Relaxed surfaces of AgSbS2 (C2/c)

Miller indices refer to the conventional cell with roughly a = 12.7 Å, b = 4.5 Å, c = 13.2 Å, beta = 99.0°. A slab's termination, or an adsorbate's site, needn't be the most stable one. Unless it was free, the lattice is the bulk crystal's, which may come from another functional.

A (101) slab (24 Ag, 48 S and 24 Sb atoms), relaxed in r2SCAN+rVV10:
96
Lattice="8.936 0 0 0 19.7508 0 0 0 27.0394" pbc="T T F"
S 0.568 4.398 7.896
S 4.878 4.438 7.857
S 1.844 14.308 7.865
S 6.128 14.272 7.883
Ag 6.166 2.43 8.147
Ag 0.553 12.302 8.15
Sb 6.66 6.183 8.296
Sb 2.125 6.323 8.27
Sb 0.041 16.049 8.277
Sb 4.597 16.208 8.266
S 0.6 8.089 9.03
S 1.675 17.697 9.034
S 5.019 7.795 9.107
S 6.129 17.943 9.07
Ag 4.678 0.097 9.396
Ag 6.363 9.708 9.368
Ag 2.06 9.975 9.396
Ag 0.303 19.579 9.359
S 3.02 1.843 9.548
S 7.844 11.521 9.641
S 3.713 11.719 9.589
S 7.77 1.644 9.681
Sb 0.217 3.665 10.218
Sb 6.489 13.547 10.207
Sb 4.372 3.712 10.328
Sb 2.339 13.59 10.333
S 7.296 5.358 10.573
S 2.663 5.554 10.598
S 8.353 15.235 10.558
S 4.042 15.441 10.593
Ag 8.916 7.358 11.37
Ag 2.182 17.224 11.448
Ag 6.714 17.163 11.434
Ag 4.516 7.28 11.537
S 2.841 9.206 12.162
S 7.243 9.202 12.222
S 3.917 19.095 12.155
S 8.338 19.055 12.224
Sb 2.156 1.11 12.413
Sb 6.675 1.153 12.519
Sb 0.02 11.017 12.457
Sb 4.548 11.013 12.481
S 3.634 2.951 13.204
S 8.247 2.879 13.331
S 2.991 12.799 13.25
S 7.453 12.791 13.295
Ag 6.833 4.802 13.482
Ag 0 14.655 13.52
Ag 4.468 14.655 13.52
Ag 2.103 4.757 13.557
S 0.689 6.68 13.708
S 1.483 16.519 13.745
S 5.302 6.608 13.835
S 5.945 16.511 13.789
Sb 2.261 8.407 14.521
Sb 6.78 8.449 14.626
Sb 4.388 18.297 14.559
Sb 8.916 18.293 14.582
S 1.693 0.357 14.818
S 0.598 10.255 14.815
S 6.095 0.353 14.878
S 5.019 10.215 14.885
Ag 4.42 2.279 15.502
Ag 2.222 12.147 15.605
Ag 6.754 12.086 15.591
Ag 0.02 2.202 15.669
S 6.273 4.006 16.442
S 4.894 13.869 16.446
S 1.64 4.201 16.467
S 0.583 14.075 16.481
Sb 4.564 5.847 16.711
Sb 6.597 15.72 16.706
Sb 8.719 5.895 16.822
Sb 2.447 15.763 16.833
S 1.166 7.915 17.359
S 1.092 17.789 17.398
S 5.916 7.716 17.491
S 5.223 17.591 17.45
Ag 4.258 9.462 17.643
Ag 6.876 19.335 17.644
Ag 8.633 9.731 17.68
Ag 2.573 19.602 17.672
S 3.917 1.764 17.932
S 8.336 1.471 18.009
S 2.807 11.367 17.969
S 7.261 11.613 18.006
Sb 2.276 3.376 18.743
Sb 6.811 3.236 18.77
Sb 4.339 13.102 18.774
Sb 8.895 13.261 18.762
Ag 2.77 7.129 18.892
Ag 8.383 17.008 18.89
S 8.368 5.161 19.143
S 4.058 5.121 19.182
S 2.808 15.038 19.156
S 7.092 15.002 19.174

A (101) slab (12 Ag, 24 S and 12 Sb atoms), relaxed in r2SCAN+rVV10 with the first 16 atoms held:
48
Lattice="4.468 0 0 0 19.7508 0 0 0 26.2736" pbc="T T F"
Ag 2.316 2.548 11.413
Ag 4.386 12.423 11.413
S 0.651 4.429 12.179
S 1.583 14.304 12.179
Sb 2.372 6.232 12.495
Sb 4.33 16.107 12.495
S 0.813 7.97 13.286
S 1.421 17.845 13.286
Ag 0 0 13.52
Ag 2.234 9.875 13.52
S 3.047 1.905 13.753
S 3.655 11.781 13.753
Sb 0.138 3.644 14.544
Sb 2.096 13.519 14.544
S 2.885 5.447 14.86
S 3.817 15.322 14.86
S 4.155 9.538 7.934
S 2.547 19.414 7.934
Ag 2.641 7.721 8.155
Ag 4.061 17.597 8.155
Sb 4.264 1.492 8.254
Sb 2.438 11.368 8.254
S 2.635 3.148 8.977
S 4.067 13.023 8.977
Ag 3.93 5.092 9.437
Ag 2.772 14.968 9.437
S 1.151 6.755 9.684
S 1.083 16.631 9.684
Sb 0.061 8.854 10.525
Sb 2.173 18.73 10.525
S 0.365 0.736 10.601
S 1.869 10.612 10.601
Ag 4.452 7.354 15.693
Ag 2.25 17.229 15.693
S 2.857 9.285 16.392
S 3.845 19.16 16.392
Sb 2.124 1.257 16.827
Sb 0.11 11.132 16.827
S 3.731 3.021 17.37
S 2.971 12.896 17.37
Ag 2.274 4.889 17.667
Ag 4.428 14.765 17.667
S 0.762 6.712 17.985
S 1.472 16.588 17.985
Sb 2.251 8.533 18.709
Sb 4.451 18.408 18.709
S 1.629 0.474 19.103
S 0.605 10.35 19.103

A (11-1) slab (24 Ag, 48 S and 24 Sb atoms), relaxed in r2SCAN+rVV10 with the first 34 atoms held:
96
Lattice="6.7517 0 0 -0.1184 27.0582 0 0 0 26.6108" pbc="T T F"
Ag 2.817 8.415 11.27
Ag 6.133 21.944 11.27
S 3.921 11.202 11.633
S 0.486 24.731 11.633
Sb 0.622 3.456 11.662
Sb 3.939 16.985 11.662
Ag 1.561 12.092 12.362
Ag 4.878 25.621 12.362
S 5.331 4.667 12.481
S 1.895 18.196 12.481
Sb 6.081 7.091 12.662
Sb 2.646 20.62 12.662
S 5.76 0.94 12.8
S 2.325 14.469 12.8
Ag 3.795 2.2 13.305
S 0.314 10.076 13.257
Ag 0.36 15.729 13.305
S 3.63 23.605 13.257
S 3.841 7.854 13.354
S 0.406 21.383 13.354
S 1.83 3.461 13.811
S 5.147 16.99 13.811
Sb 4.826 10.839 13.949
Sb 1.391 24.368 13.949
S 5.576 13.263 14.129
S 2.141 26.792 14.129
Ag 2.594 5.838 14.249
Ag 5.91 19.367 14.249
Sb 0.216 0.945 14.949
Sb 3.533 14.474 14.949
S 0.234 6.728 14.978
S 3.55 20.257 14.978
Ag 1.338 9.515 15.341
Ag 4.655 23.044 15.341
S 5.671 10.226 7.299
S 2.25 23.929 7.499
Ag 1.7 21.647 7.776
Sb 1.82 1.996 8.001
Ag 3.507 9.647 8.029
Sb 5.543 15.238 7.975
S 3.598 16.707 8.185
Sb 4.164 19.105 8.321
S 6.699 3.468 8.441
S 1.758 19.386 8.354
Sb 0.838 5.961 8.62
Ag 0.051 24.456 8.584
S 4.014 13.411 8.823
S 0.446 0.015 8.927
S 5.367 6.718 9.052
S 5.261 22.616 9.133
S 1.707 8.667 9.172
Sb 6.192 9.69 9.529
Ag 5.202 1.187 9.712
Ag 1.99 14.457 9.682
Sb 3.037 23.432 9.757
S 3.18 2.486 9.974
S 0.431 12.118 10.013
S -0.011 15.823 10.011
Ag 4.07 4.93 10.142
S 3.64 25.875 10.093
Ag 0.569 18.398 10.302
S 4.918 19.14 10.733
S 1.695 5.623 10.979
Sb 5.258 13.257 11.006
Sb 1.634 26.918 11.133
Sb 5.838 4.541 15.478
Sb 2.213 18.202 15.605
S 5.776 25.836 15.632
S 2.554 12.319 15.878
Ag 0.151 13.061 16.309
S 3.832 5.584 16.518
Ag 3.402 26.529 16.469
S 4.41 1.915 16.636
S 0.731 15.636 16.599
S 0.289 19.341 16.597
Ag 2.388 3.214 16.899
Sb 4.434 8.027 16.853
Ag 5.481 17.002 16.929
Sb 1.28 21.769 17.082
S 5.764 22.792 17.439
S 2.211 8.843 17.477
S 2.104 24.741 17.559
S 0.393 4.385 17.684
S 3.458 18.048 17.788
Ag 0.668 7.003 18.027
Sb 6.634 25.498 17.991
S 0.89 0.933 18.169
S 5.714 12.073 18.257
Sb 3.307 12.354 18.29
S 3.874 14.752 18.426
Sb 5.77 2.405 18.61
Sb 1.929 16.221 18.635
Ag 3.965 21.812 18.582
Ag 5.771 9.812 18.834
S 5.221 7.53 19.112
S 1.8 21.233 19.312

A (111) slab (24 Ag, 48 S and 24 Sb atoms), relaxed in r2SCAN+rVV10:
96
Lattice="13.5034 0 0 -0.4783 13.9502 0 0 0 26.2422" pbc="T T F"
S 2.027 5.831 7.224
Sb 4.382 6.201 7.859
Sb 10.85 6.426 7.941
Ag 1.487 7.994 7.923
S 4.573 11.431 8.185
S 11.343 11.525 8.204
S 1.533 13.406 8.245
S 8.248 13.449 8.17
S 8.465 6.532 8.322
Sb 10.026 1.644 8.609
Sb 3.285 1.674 8.558
Ag 0.427 4.74 8.706
Ag 7.234 4.593 9.047
S 8.361 9.845 8.981
S 4.779 4.225 9.144
S 11.54 4.436 9.107
Ag 6.01 13.368 9.135
Ag 12.772 13.431 9.139
S 1.398 9.824 9.403
Sb 9.553 11.949 9.728
Sb 2.927 11.998 9.77
S 1.392 2.571 9.944
S 4.595 7.857 9.877
S 11.466 7.996 9.902
Ag 5.987 10.19 9.862
S 8.174 2.454 10.091
Ag 12.507 10.545 10.159
S 4.72 0.793 10.323
S 11.515 0.825 10.333
Sb 9.043 8.206 10.679
Sb 2.301 8.146 11.029
Ag 5.799 6.247 11.247
Ag 12.487 6.27 11.277
Sb 2.352 4.324 11.488
Sb 9.127 4.291 11.586
Ag 12.286 2.593 11.897
S 6.738 11.741 11.868
Ag 5.657 2.386 12.049
S 0.03 11.778 12.132
S 9.961 9.982 12.342
Sb 2.073 0.44 12.359
S 3.259 9.898 12.488
Sb 8.916 0.442 12.57
S 0.127 4.602 12.572
S 6.864 4.563 12.589
S 6.806 8.329 12.976
Ag 4.809 12.523 13.003
S 3.221 2.634 13.126
S 0.096 8.353 13.116
Ag 11.533 12.414 13.239
S 10.014 2.658 13.266
S 3.19 6.384 13.67
S 9.956 6.423 13.653
Sb 7.904 10.545 13.672
S 0.057 1.089 13.754
S 6.859 1.004 13.901
Sb 1.243 10.547 13.884
S 2.809 13.158 14.11
Ag 11.163 8.601 14.193
Ag 4.534 8.394 14.345
S 9.604 13.195 14.374
Sb 7.693 6.696 14.656
Sb 0.965 6.663 14.754
Ag 4.333 4.717 14.965
Ag 11.021 4.739 14.996
Sb 1.016 2.84 15.213
Sb 7.777 2.781 15.563
S 5.305 10.162 15.909
S 12.1 10.194 15.919
Ag 4.313 0.442 16.083
S 8.647 8.532 16.151
S 5.354 2.991 16.341
S 1.924 8.416 16.298
Ag 10.833 0.797 16.38
S 12.225 3.13 16.365
Sb -0.089 12.939 16.472
Sb 6.789 12.988 16.514
S 1.919 1.162 16.84
S 5.28 6.551 17.135
S 12.041 6.762 17.099
Ag 3.57 11.506 17.103
Ag 10.332 11.569 17.108
Ag 9.586 6.394 17.196
S 8.46 1.141 17.261
Ag 2.89 6.247 17.537
Sb 6.794 9.343 17.633
Sb 0.032 9.313 17.685
S 8.355 4.455 17.92
S 1.305 11.53 17.997
S 4.999 13.412 18.038
S 8.094 11.488 18.072
S 11.769 13.506 18.057
Ag 1.83 2.993 18.319
Sb 5.97 4.561 18.301
Sb 12.438 4.786 18.383
S 1.29 5.156 19.018
